Relaxed structures: I41md NbAs(101) on P63cm YInO3(11-20)

6 cells of NbAs(101) on 1 of YInO3(11-20), with [010] along [1-100]; the film is strained by +4.9% and +0.4% in the plane and −2.2% along its normal. The learned potential PET-MAD placed the film on the substrate, for up to three pairs of terminations. DFT then relaxed up to 6 Å on each side of the interface, with the rest of the substrate held and the rest of the film rigid, and the same atoms of each slab alone.

The interface (48 As, 36 In, 48 Nb, 108 O and 36 Y atoms), relaxed in r2SCAN+rVV10:
276
Lattice="10.8692 0 0 0 12.2627 0 0 0 44.8" pbc="T T F"
O 0.003 7.452 6.564
O 3.74 7.335 6.746
O 7.136 7.335 6.746
O 3.496 11.364 6.708
O 7.379 11.364 6.71
In 3.625 9.353 6.823
In 7.252 9.353 6.826
In 0.004 9.472 6.821
O 0.003 11.475 6.857
O 1.821 2.717 7.742
O 9.054 2.717 7.744
Y 1.85 0.365 7.823
Y 9.022 0.365 7.823
O 5.437 3.824 7.775
Y 5.437 6.116 7.792
Y 1.78 6.651 7.827
Y 9.096 6.65 7.828
O 1.811 9.063 7.87
O 9.068 9.062 7.871
O 5.437 9.694 7.876
Y 5.437 12.053 7.875
O 0.003 5.353 8.54
In 0.002 3.209 8.639
In 3.622 3.263 8.646
In 7.251 3.264 8.645
O 3.848 1.115 8.693
O 7.023 1.116 8.692
O 3.39 5.392 8.823
O 7.483 5.391 8.823
O 0.002 1.055 8.96
O 5.436 7.247 9.681
O 2.003 11.483 9.769
O 8.869 11.484 9.768
In 5.436 9.348 9.932
In 1.818 9.414 9.922
In 9.053 9.413 9.922
O 1.633 7.303 9.951
O 9.24 7.302 9.952
O 5.437 11.43 10.059
O 3.622 2.941 10.834
O 7.247 2.941 10.834
O 0 3.621 10.825
Y 3.629 0.442 10.884
Y 7.241 0.442 10.884
Y 0.001 6.011 10.879
Y 3.612 6.46 10.882
Y 7.259 6.46 10.881
O 3.62 9.001 10.903
O 7.253 9 10.902
O 0.001 9.809 10.899
Y 0.001 12.229 10.888
O 5.435 5.332 11.739
O 1.661 1.151 11.836
O 9.208 1.151 11.836
In 1.812 3.252 11.923
In 5.435 3.252 11.922
In 9.057 3.252 11.923
O 1.97 5.332 12.014
O 8.899 5.332 12.014
O 5.435 1.151 12.097
O 0 7.282 12.795
O 3.464 11.463 12.877
O 7.405 11.463 12.877
In 0 9.383 12.969
In 3.623 9.383 12.968
In 7.246 9.383 12.968
O 3.774 7.282 13.056
O 7.096 7.282 13.056
O 0 11.463 13.152
Y 1.812 0.374 14.014
Y 9.058 0.374 14.014
O 1.812 2.905 14.014
O 9.058 2.905 14.014
O 5.435 3.648 14.014
Y 5.435 6.07 14.014
Y 1.812 6.505 14.014
Y 9.058 6.505 14.014
O 1.812 9.037 14.014
O 9.058 9.037 14.014
O 5.435 9.779 14.014
Y 5.435 12.201 14.014
O 0 5.332 14.877
O 3.774 1.151 14.973
O 7.096 1.151 14.973
In 0 3.252 15.06
In 3.623 3.252 15.06
In 7.246 3.252 15.06
O 0 1.151 15.234
O 3.464 5.332 15.152
O 7.405 5.332 15.152
O 5.435 7.282 15.932
O 1.97 11.463 16.015
O 8.899 11.463 16.015
In 1.812 9.383 16.106
In 5.435 9.383 16.106
In 9.057 9.383 16.106
O 1.661 7.282 16.193
O 9.208 7.282 16.193
O 5.435 11.463 16.29
Y 3.623 0.374 17.152
Y 7.246 0.374 17.152
O 3.623 2.905 17.152
O 7.246 2.905 17.152
O 0 3.648 17.152
Y 0 6.07 17.152
Y 3.623 6.505 17.152
Y 7.246 6.505 17.152
O 3.623 9.037 17.152
O 7.246 9.037 17.152
O 0 9.779 17.152
Y 0 12.201 17.152
O 5.435 5.332 18.015
O 1.661 1.151 18.111
O 9.208 1.151 18.111
In 1.812 3.252 18.198
In 5.435 3.252 18.198
In 9.057 3.252 18.198
O 1.97 5.332 18.29
O 8.899 5.332 18.29
O 5.435 1.151 18.372
O 0 7.282 19.07
In 0 9.383 19.244
In 3.623 9.383 19.244
In 7.246 9.383 19.244
O 3.464 11.463 19.152
O 7.405 11.463 19.152
O 3.785 7.278 19.32
O 7.095 7.275 19.32
O 0.004 11.475 19.42
O 9.041 9.048 20.246
Y 5.437 12.194 20.248
Y 1.817 0.388 20.267
Y 9.053 0.394 20.26
O 1.792 2.876 20.293
O 9.043 2.884 20.293
O 5.412 3.635 20.298
Y 5.442 6.046 20.267
Y 1.819 6.52 20.256
Y 9.069 6.513 20.251
O 1.825 9.057 20.27
O 5.435 9.797 20.324
O 0.025 5.293 21.104
O 3.793 1.149 21.227
O 7.09 1.158 21.203
In 3.59 3.244 21.379
In 10.843 3.216 21.365
In 7.218 3.251 21.371
O 3.464 5.319 21.427
O 7.446 5.315 21.429
O 0.009 1.112 21.55
O 5.461 7.173 22.162
In 8.944 9.377 22.347
O 8.829 11.591 22.318
O 1.649 7.21 22.42
O 9.282 7.227 22.401
In 1.858 9.36 22.396
In 5.423 9.411 22.449
O 2.025 11.582 22.379
O 5.457 11.582 22.568
O 10.83 9.87 22.724
O 3.632 8.857 23.19
O 7.211 8.869 23.221
Y 3.634 0.35 23.347
Y 7.196 0.379 23.319
Y 0.025 6.019 23.264
Y 3.645 6.606 23.293
Y 7.301 6.616 23.296
Y 10.834 11.941 23.27
O 7.019 2.829 23.444
O 10.661 3.629 23.422
O 3.407 2.793 23.452
O 2.101 5.365 24.526
O 5.633 5.465 24.469
O 9.066 5.524 24.581
In 1.44 3.284 24.753
In 5.029 3.379 24.782
In 8.616 3.413 24.784
O 3.978 11.016 24.942
O 7.721 11.082 24.918
O 0.68 10.834 25.119
As 9.579 1.166 25.921
As 5.859 1.136 26.039
As 2.277 1.154 26.079
As 0.32 7.536 26.071
As 3.938 7.551 26.174
As 7.535 7.596 26.185
Nb 2.125 5.621 26.518
Nb 5.746 5.667 26.51
Nb 9.328 5.689 26.574
Nb 4.054 11.568 26.645
Nb 7.721 11.624 26.632
Nb 0.453 11.627 26.709
Nb 0.443 2.649 27.424
Nb 4.065 2.646 27.438
Nb 7.682 2.626 27.413
Nb 2.137 8.725 27.548
Nb 5.753 8.74 27.576
Nb 9.419 8.711 27.552
As 0.347 5.088 28.405
As 3.976 5.087 28.402
As 7.572 5.07 28.411
As 2.237 11.165 28.538
As 5.873 11.178 28.518
As 9.472 11.158 28.536
As 2.217 2.215 29.301
As 5.845 2.213 29.298
As 9.463 2.211 29.28
As 0.364 8.311 29.401
As 3.97 8.317 29.406
As 7.609 8.318 29.398
Nb 2.173 6.446 29.846
Nb 9.418 6.449 29.843
Nb 5.792 6.455 29.846
Nb 0.403 0.343 29.873
Nb 4.029 0.343 29.867
Nb 7.651 0.343 29.865
Nb 0.392 3.616 30.635
Nb 4.021 3.617 30.637
Nb 7.643 3.614 30.637
Nb 2.183 9.728 30.711
Nb 5.81 9.732 30.705
Nb 9.433 9.725 30.708
As 0.383 6.006 31.732
As 4.006 6.006 31.732
As 7.629 6.006 31.732
As 2.194 12.138 31.732
As 5.817 12.138 31.732
As 9.44 12.138 31.732
As 2.195 3.179 32.565
As 5.817 3.179 32.565
As 9.441 3.179 32.565
As 0.383 9.31 32.565
As 4.006 9.31 32.565
As 7.629 9.31 32.565
Nb 0.383 1.302 33.078
Nb 4.006 1.302 33.078
Nb 7.629 1.302 33.078
Nb 2.194 7.433 33.078
Nb 5.817 7.433 33.078
Nb 9.44 7.433 33.078
Nb 0.384 4.546 33.928
Nb 4.007 4.546 33.928
Nb 7.63 4.546 33.928
Nb 2.195 10.677 33.928
Nb 5.818 10.677 33.928
Nb 9.441 10.677 33.928
As 2.191 0.85 34.921
As 5.814 0.85 34.921
As 9.437 0.85 34.921
As 0.379 6.981 34.921
As 4.002 6.981 34.921
As 7.625 6.981 34.921
As 2.196 4.138 35.883
As 5.819 4.138 35.883
As 9.442 4.138 35.883
As 0.384 10.269 35.883
As 4.007 10.269 35.883
As 7.63 10.269 35.883
Nb 0.38 2.185 36.353
Nb 4.003 2.185 36.353
Nb 7.626 2.185 36.353
Nb 2.192 8.316 36.353
Nb 5.815 8.316 36.353
Nb 9.438 8.316 36.353
Nb 0.385 5.656 37.023
Nb 4.008 5.656 37.023
Nb 7.631 5.656 37.023
Nb 2.196 11.787 37.023
Nb 5.819 11.787 37.023
Nb 9.442 11.787 37.023
As 2.17 1.693 38.255
As 5.793 1.693 38.255
As 9.416 1.693 38.255
As 0.358 7.824 38.255
As 3.981 7.824 38.255
As 7.604 7.824 38.255

The strained slab of I41md NbAs(101) alone (48 As and 48 Nb atoms), relaxed in r2SCAN+rVV10:
96
Lattice="10.8692 0 0 0 12.2627 0 0 0 25.6" pbc="T T F"
As 2.196 1.382 6.648
As 5.819 1.382 6.649
As 9.441 1.382 6.648
As 0.384 7.52 6.644
As 4.008 7.52 6.644
As 7.63 7.521 6.644
Nb 2.196 5.831 7.441
Nb 5.818 5.83 7.44
Nb 9.441 5.831 7.44
Nb 0.383 11.953 7.44
Nb 4.007 11.952 7.439
Nb 7.63 11.952 7.439
Nb 0.384 2.584 8.139
Nb 4.007 2.584 8.139
Nb 7.63 2.584 8.139
Nb 2.195 8.718 8.14
Nb 5.818 8.719 8.14
Nb 9.441 8.718 8.14
As 0.384 5.037 9.098
As 4.007 5.037 9.098
As 7.63 5.037 9.098
As 2.195 11.169 9.1
As 5.818 11.169 9.101
As 9.441 11.169 9.1
As 2.195 2.224 9.997
As 5.818 2.224 9.997
As 9.441 2.224 9.997
As 0.384 8.355 9.998
As 4.007 8.355 9.998
As 7.63 8.355 9.998
Nb 0.384 0.338 10.466
Nb 4.007 0.338 10.466
Nb 7.63 0.338 10.466
Nb 2.195 6.469 10.465
Nb 5.818 6.469 10.465
Nb 9.441 6.469 10.465
Nb 0.384 3.646 11.316
Nb 4.007 3.646 11.316
Nb 7.63 3.646 11.316
Nb 2.195 9.777 11.316
Nb 5.818 9.777 11.317
Nb 9.441 9.777 11.316
As 0.384 6.045 12.372
As 4.007 6.045 12.372
As 7.63 6.045 12.372
As 2.195 12.176 12.372
As 5.818 12.176 12.372
As 9.441 12.176 12.372
As 2.195 3.217 13.204
As 5.818 3.217 13.204
As 9.441 3.217 13.204
As 0.384 9.348 13.204
As 4.007 9.348 13.204
As 7.63 9.348 13.204
Nb 0.384 1.34 13.718
Nb 4.007 1.34 13.718
Nb 7.63 1.34 13.718
Nb 2.195 7.471 13.718
Nb 5.818 7.471 13.718
Nb 9.441 7.471 13.718
Nb 0.385 4.585 14.568
Nb 4.008 4.585 14.568
Nb 7.631 4.585 14.568
Nb 2.196 10.716 14.568
Nb 5.819 10.716 14.568
Nb 9.442 10.716 14.568
As 2.192 0.888 15.56
As 5.815 0.888 15.56
As 9.438 0.888 15.56
As 0.38 7.02 15.56
As 4.003 7.02 15.56
As 7.626 7.02 15.56
As 2.196 4.176 16.522
As 5.82 4.176 16.522
As 9.443 4.176 16.522
As 0.385 10.307 16.522
As 4.008 10.307 16.522
As 7.631 10.307 16.522
Nb 0.381 2.223 16.993
Nb 4.004 2.223 16.993
Nb 7.627 2.223 16.993
Nb 2.193 8.355 16.993
Nb 5.816 8.355 16.993
Nb 9.439 8.355 16.993
Nb 0.385 5.694 17.662
Nb 4.008 5.694 17.662
Nb 7.631 5.694 17.662
Nb 2.197 11.826 17.662
Nb 5.82 11.826 17.662
Nb 9.443 11.826 17.662
As 2.171 1.731 18.895
As 5.793 1.731 18.895
As 9.417 1.731 18.895
As 0.359 7.862 18.895
As 3.982 7.862 18.895
As 7.605 7.862 18.895

The interface (48 As, 36 In, 48 Nb, 108 O and 36 Y atoms), relaxed in r2SCAN+rVV10:
276
Lattice="10.8692 0 0 0 12.2627 0 0 0 44.8" pbc="T T F"
O 0.003 7.452 6.874
O 3.496 11.364 7.018
O 7.379 11.364 7.02
O 3.74 7.335 7.055
O 7.136 7.335 7.055
In 3.625 9.353 7.133
In 7.252 9.353 7.135
In 0.004 9.472 7.13
O 0.003 11.475 7.166
Y 1.85 0.365 8.133
Y 9.022 0.365 8.133
O 1.821 2.717 8.052
O 9.054 2.717 8.053
O 5.437 3.824 8.085
Y 5.437 6.116 8.101
Y 1.78 6.651 8.137
Y 9.096 6.65 8.137
O 1.811 9.063 8.179
O 9.068 9.062 8.18
O 5.437 9.694 8.185
Y 5.437 12.053 8.185
O 0.003 5.353 8.85
In 0.002 3.209 8.948
O 3.848 1.115 9.002
O 7.023 1.116 9.001
In 3.622 3.263 8.955
In 7.251 3.264 8.954
O 3.39 5.392 9.133
O 7.483 5.391 9.133
O 0.002 1.055 9.269
O 5.436 7.247 9.99
O 2.003 11.483 10.078
O 8.869 11.484 10.077
In 5.436 9.348 10.241
In 1.818 9.414 10.231
In 9.053 9.413 10.231
O 1.633 7.303 10.26
O 9.24 7.302 10.261
O 5.437 11.43 10.368
O 3.622 2.941 11.144
O 7.247 2.941 11.144
O 0 3.621 11.134
Y 3.629 0.442 11.194
Y 7.241 0.442 11.193
Y 0.001 6.011 11.189
Y 3.612 6.46 11.191
Y 7.259 6.46 11.191
O 3.62 9.001 11.212
O 7.253 9 11.211
O 0.001 9.809 11.209
Y 0.001 12.229 11.197
O 5.435 5.332 12.049
O 1.661 1.151 12.145
O 9.208 1.151 12.145
In 1.812 3.252 12.232
In 5.435 3.252 12.232
In 9.057 3.252 12.232
O 1.97 5.332 12.324
O 8.899 5.332 12.324
O 5.435 1.151 12.406
O 0 7.282 13.104
O 3.464 11.463 13.186
O 7.405 11.463 13.186
In 0 9.383 13.278
In 3.623 9.383 13.278
In 7.246 9.383 13.278
O 3.774 7.282 13.365
O 7.096 7.282 13.365
O 0 11.463 13.461
Y 1.812 0.374 14.324
Y 9.058 0.374 14.324
O 1.812 2.905 14.324
O 9.058 2.905 14.324
O 5.435 3.648 14.324
Y 5.435 6.07 14.324
Y 1.812 6.505 14.324
Y 9.058 6.505 14.324
O 1.812 9.037 14.324
O 9.058 9.037 14.324
O 5.435 9.779 14.324
Y 5.435 12.201 14.324
O 0 5.332 15.186
O 3.774 1.151 15.283
O 7.096 1.151 15.283
In 0 3.252 15.369
In 3.623 3.252 15.37
In 7.246 3.252 15.37
O 0 1.151 15.544
O 3.464 5.332 15.461
O 7.405 5.332 15.461
O 5.435 7.282 16.242
O 1.97 11.463 16.324
O 8.899 11.463 16.324
In 1.812 9.383 16.415
In 5.435 9.383 16.416
In 9.057 9.383 16.415
O 1.661 7.282 16.503
O 9.208 7.282 16.503
O 5.435 11.463 16.599
Y 3.623 0.374 17.461
Y 7.246 0.374 17.461
O 3.623 2.905 17.461
O 7.246 2.905 17.461
O 0 3.648 17.461
Y 0 6.07 17.461
Y 3.623 6.505 17.461
Y 7.246 6.505 17.461
O 3.623 9.037 17.461
O 7.246 9.037 17.461
O 0 9.779 17.461
Y 0 12.201 17.461
O 5.435 5.332 18.324
O 1.661 1.151 18.42
O 9.208 1.151 18.42
In 1.812 3.252 18.507
In 5.435 3.252 18.507
In 9.057 3.252 18.507
O 1.97 5.332 18.599
O 8.899 5.332 18.599
O 5.435 1.151 18.681
O 0 7.282 19.379
O 3.464 11.463 19.461
O 7.405 11.463 19.461
O 3.773 7.281 19.623
O 7.096 7.281 19.623
In 0 9.383 19.553
In 3.623 9.383 19.553
In 7.246 9.383 19.553
O 0 11.461 19.726
Y 1.827 0.357 20.583
Y 9.042 0.357 20.583
O 1.823 2.902 20.593
O 9.045 2.902 20.593
O 5.434 3.678 20.596
Y 5.434 6.074 20.563
Y 1.812 6.547 20.556
Y 9.056 6.547 20.556
O 1.816 9.037 20.613
O 9.053 9.037 20.613
O 5.434 9.758 20.637
Y 5.434 12.173 20.589
O -0.001 5.303 21.408
O 3.793 1.17 21.525
O 7.075 1.17 21.525
In -0.001 3.212 21.596
In 3.628 3.268 21.638
In 7.24 3.268 21.638
O 3.442 5.355 21.728
O 7.426 5.355 21.728
O 0 1.125 21.798
O 5.434 7.188 22.487
O 2.046 11.527 22.595
O 8.822 11.527 22.595
O 1.595 7.224 22.758
O 9.272 7.224 22.758
In 1.829 9.401 22.758
In 5.434 9.403 22.799
In 9.039 9.401 22.758
O 5.434 11.518 22.877
Y -0.001 5.958 23.526
O -0.001 9.892 23.511
Y 3.596 6.604 23.584
Y 7.271 6.604 23.584
O 3.622 8.853 23.61
O 7.246 8.853 23.61
Y -0.001 12.142 23.644
Y 3.64 0.427 23.671
Y 7.227 0.427 23.671
O 3.646 2.885 23.706
O 7.221 2.885 23.706
O -0.001 3.579 23.671
O 5.433 5.361 24.633
O 1.981 5.243 24.727
O 8.885 5.243 24.727
In 1.781 3.071 24.849
In 9.087 3.071 24.849
O 1.704 1.012 24.876
O 9.161 1.012 24.876
In 5.434 3.187 24.909
O 5.433 1.097 25.127
As 3.558 11.275 26.239
As 7.305 11.275 26.24
As 10.865 11.299 26.358
As 1.845 5.66 26.52
As 5.431 5.717 26.474
As 9.018 5.66 26.52
As 3.576 2.67 27.087
As 7.286 2.67 27.087
As 10.866 2.682 27.063
As 1.802 8.865 27.068
As 5.431 8.871 27.058
As 9.06 8.865 27.067
Nb 5.431 0.634 27.313
Nb 1.799 0.653 27.402
Nb 9.064 0.653 27.402
Nb 3.624 7.07 27.712
Nb 7.238 7.069 27.712
Nb 10.866 7.052 27.68
Nb 5.431 3.998 28.412
Nb 1.803 4.011 28.479
Nb 9.059 4.011 28.479
Nb 10.866 10.147 28.53
Nb 3.618 10.173 28.48
Nb 7.244 10.172 28.48
As 3.627 0.34 29.408
As 7.235 0.34 29.408
As 10.866 0.336 29.437
As 1.803 6.446 29.512
As 5.431 6.426 29.51
As 9.059 6.446 29.512
As 3.629 3.601 30.34
As 7.233 3.601 30.34
As 10.866 3.592 30.359
As 1.819 9.743 30.381
As 5.431 9.744 30.367
As 9.043 9.743 30.382
Nb 1.815 1.724 30.82
Nb 5.431 1.726 30.813
Nb 9.047 1.724 30.82
Nb 3.622 7.852 30.848
Nb 7.24 7.852 30.848
Nb 10.865 7.857 30.852
Nb 1.808 5.023 31.685
Nb 5.431 5.023 31.685
Nb 9.054 5.023 31.685
Nb 3.619 11.154 31.685
Nb 7.243 11.154 31.685
Nb 10.866 11.154 31.685
As 3.619 1.309 32.736
As 7.242 1.309 32.736
As 10.865 1.309 32.736
As 1.807 7.44 32.736
As 5.43 7.44 32.736
As 9.053 7.44 32.736
As 3.619 4.684 33.575
As 7.242 4.684 33.575
As 10.865 4.684 33.575
As 1.807 10.815 33.575
As 5.43 10.815 33.575
As 9.053 10.815 33.575
Nb 1.81 2.779 34.003
Nb 5.433 2.779 34.003
Nb 9.056 2.779 34.003
Nb 3.621 8.911 34.003
Nb 7.245 8.911 34.003
Nb 10.868 8.911 34.003
Nb 1.807 5.998 34.985
Nb 5.43 5.998 34.985
Nb 9.053 5.998 34.985
Nb 3.619 12.129 34.985
Nb 7.242 12.129 34.985
Nb 10.865 12.129 34.985
As 3.62 2.355 35.799
As 7.243 2.355 35.799
As 10.866 2.355 35.799
As 1.808 8.487 35.799
As 5.431 8.487 35.799
As 9.054 8.487 35.799
As 3.62 5.58 37.023
As 7.243 5.58 37.023
As 10.866 5.58 37.023
As 1.808 11.711 37.023
As 5.431 11.711 37.023
As 9.054 11.711 37.023
Nb 1.811 3.514 37.251
Nb 5.434 3.514 37.251
Nb 9.057 3.514 37.251
Nb -0.001 9.646 37.251
Nb 3.622 9.646 37.251
Nb 7.245 9.646 37.251
Nb 3.617 1.242 37.961
Nb 7.24 1.242 37.961
Nb 10.863 1.242 37.961
Nb 1.806 7.373 37.961
Nb 5.429 7.373 37.961
Nb 9.052 7.373 37.961

The strained slab of I41md NbAs(101) alone (48 As and 48 Nb atoms), relaxed in r2SCAN+rVV10:
96
Lattice="10.8692 0 0 0 12.2627 0 0 0 25.6" pbc="T T F"
As 1.804 5.484 6.988
As 5.427 5.484 6.988
As 9.05 5.484 6.988
As 3.616 11.616 6.988
As 7.239 11.616 6.988
As 10.862 11.616 6.988
As 3.616 2.648 7.779
As 7.239 2.648 7.779
As 10.862 2.648 7.779
As 1.805 8.779 7.779
As 5.428 8.779 7.779
As 9.051 8.779 7.779
Nb 1.805 0.786 8.287
Nb 5.428 0.786 8.287
Nb 9.051 0.786 8.287
Nb 3.616 6.918 8.287
Nb 7.239 6.918 8.287
Nb 10.862 6.918 8.287
Nb 1.805 4.042 9.052
Nb 5.428 4.042 9.052
Nb 9.051 4.042 9.052
Nb 3.616 10.173 9.052
Nb 7.239 10.173 9.052
Nb 10.863 10.173 9.052
As 3.616 0.327 10.185
As 7.239 0.327 10.185
As 10.862 0.327 10.185
As 1.805 6.458 10.185
As 5.428 6.458 10.185
As 9.051 6.458 10.185
As 3.616 3.634 11.015
As 7.24 3.634 11.015
As 10.863 3.634 11.015
As 1.805 9.766 11.015
As 5.428 9.766 11.015
As 9.051 9.766 11.015
Nb 1.805 1.752 11.529
Nb 5.428 1.752 11.529
Nb 9.051 1.752 11.529
Nb 3.616 7.883 11.529
Nb 7.239 7.883 11.529
Nb 10.863 7.883 11.529
Nb 1.805 5.019 12.373
Nb 5.428 5.019 12.373
Nb 9.051 5.019 12.373
Nb 3.617 11.151 12.373
Nb 7.24 11.151 12.373
Nb 10.863 11.151 12.373
As 3.616 1.306 13.425
As 7.239 1.306 13.425
As 10.862 1.306 13.425
As 1.804 7.437 13.425
As 5.427 7.437 13.425
As 9.05 7.437 13.425
As 3.616 4.681 14.264
As 7.239 4.681 14.264
As 10.862 4.681 14.264
As 1.804 10.812 14.264
As 5.427 10.812 14.264
As 9.05 10.812 14.264
Nb 1.807 2.776 14.692
Nb 5.43 2.776 14.692
Nb 9.053 2.776 14.692
Nb 3.619 8.908 14.692
Nb 7.242 8.908 14.692
Nb 10.865 8.908 14.692
Nb 1.804 5.994 15.673
Nb 5.428 5.994 15.673
Nb 9.05 5.994 15.673
Nb 3.616 12.126 15.673
Nb 7.239 12.126 15.673
Nb 10.862 12.126 15.673
As 3.617 2.352 16.487
As 7.24 2.352 16.487
As 10.863 2.352 16.487
As 1.805 8.483 16.487
As 5.428 8.483 16.487
As 9.051 8.483 16.487
As 3.617 5.576 17.711
As 7.24 5.576 17.711
As 10.863 5.576 17.711
As 1.805 11.708 17.711
As 5.428 11.708 17.711
As 9.052 11.708 17.711
Nb 1.808 3.511 17.939
Nb 5.431 3.511 17.939
Nb 9.054 3.511 17.939
Nb 3.619 9.642 17.939
Nb 7.242 9.642 17.939
Nb 10.865 9.642 17.939
Nb 3.614 1.238 18.65
Nb 7.237 1.238 18.65
Nb 10.861 1.238 18.65
Nb 1.803 7.37 18.65
Nb 5.426 7.37 18.65
Nb 9.049 7.37 18.65
